Relaxed crystal structures

TiH2 (I4/mmm), relaxed in r2SCAN+rVV10:
{"group": "I4/mmm", "cell": {"a": 3.19, "c": 4.159}, "sites": [["Ti", "2a", 0, 0, 0], ["H", "4d", 0, 0.5, 0.25]]}

Ti4Bi2H (I4/mmm), relaxed in r2SCAN+rVV10:
{"group": "I4/mmm", "cell": {"a": 4.15, "c": 14.126}, "sites": [["Ti", "4c", 0, 0.5, 0], ["Ti", "4e", 0, 0, 0.3541], ["Bi", "4e", 0, 0, 0.1481], ["H", "2b", 0, 0, 0.5]]}

Ti4Sb2H (I4/mmm), relaxed in r2SCAN+rVV10:
{"group": "I4/mmm", "cell": {"a": 3.993, "c": 14.2}, "sites": [["Ti", "4c", 0, 0.5, 0], ["Ti", "4e", 0, 0, 0.338], ["Sb", "4e", 0, 0, 0.1428], ["H", "2b", 0, 0, 0.5]]}

LaTiGe (I4/mmm), relaxed in r2SCAN+rVV10:
{"group": "I4/mmm", "cell": {"a": 4.171, "c": 16.31}, "sites": [["Ti", "4c", 0, 0.5, 0], ["La", "4e", 0, 0, 0.3259], ["Ge", "4e", 0, 0, 0.1122]]}

La2Ti2Ge2H3 (I4/mmm), relaxed in r2SCAN+rVV10:
{"group": "I4/mmm", "cell": {"a": 4.09, "c": 17.478}, "sites": [["Ti", "4c", 0, 0.5, 0], ["La", "4e", 0, 0, 0.3247], ["Ge", "4e", 0, 0, 0.1018], ["H", "4d", 0, 0.5, 0.25], ["H", "2b", 0, 0, 0.5]]}

Sr2Ti2As2H3 (I4/mmm), relaxed in r2SCAN+rVV10:
{"group": "I4/mmm", "cell": {"a": 4.004, "c": 18.993}, "sites": [["Ti", "4c", 0, 0.5, 0], ["Sr", "4e", 0, 0, 0.3229], ["As", "4e", 0, 0, 0.0917], ["H", "4d", 0, 0.5, 0.25], ["H", "2b", 0, 0, 0.5]]}

K2Ti2As2H (I4/mmm), relaxed in r2SCAN+rVV10:
{"group": "I4/mmm", "cell": {"a": 4.102, "c": 17.068}, "sites": [["Ti", "4c", 0, 0.5, 0], ["K", "4e", 0, 0, 0.3173], ["As", "4e", 0, 0, 0.1004], ["H", "2b", 0, 0, 0.5]]}

Rb2Ti2As2H (I4/mmm), relaxed in r2SCAN+rVV10:
{"group": "I4/mmm", "cell": {"a": 4.116, "c": 18.168}, "sites": [["Ti", "4c", 0, 0.5, 0], ["Rb", "4e", 0, 0, 0.3177], ["As", "4e", 0, 0, 0.0937], ["H", "2b", 0, 0, 0.5]]}
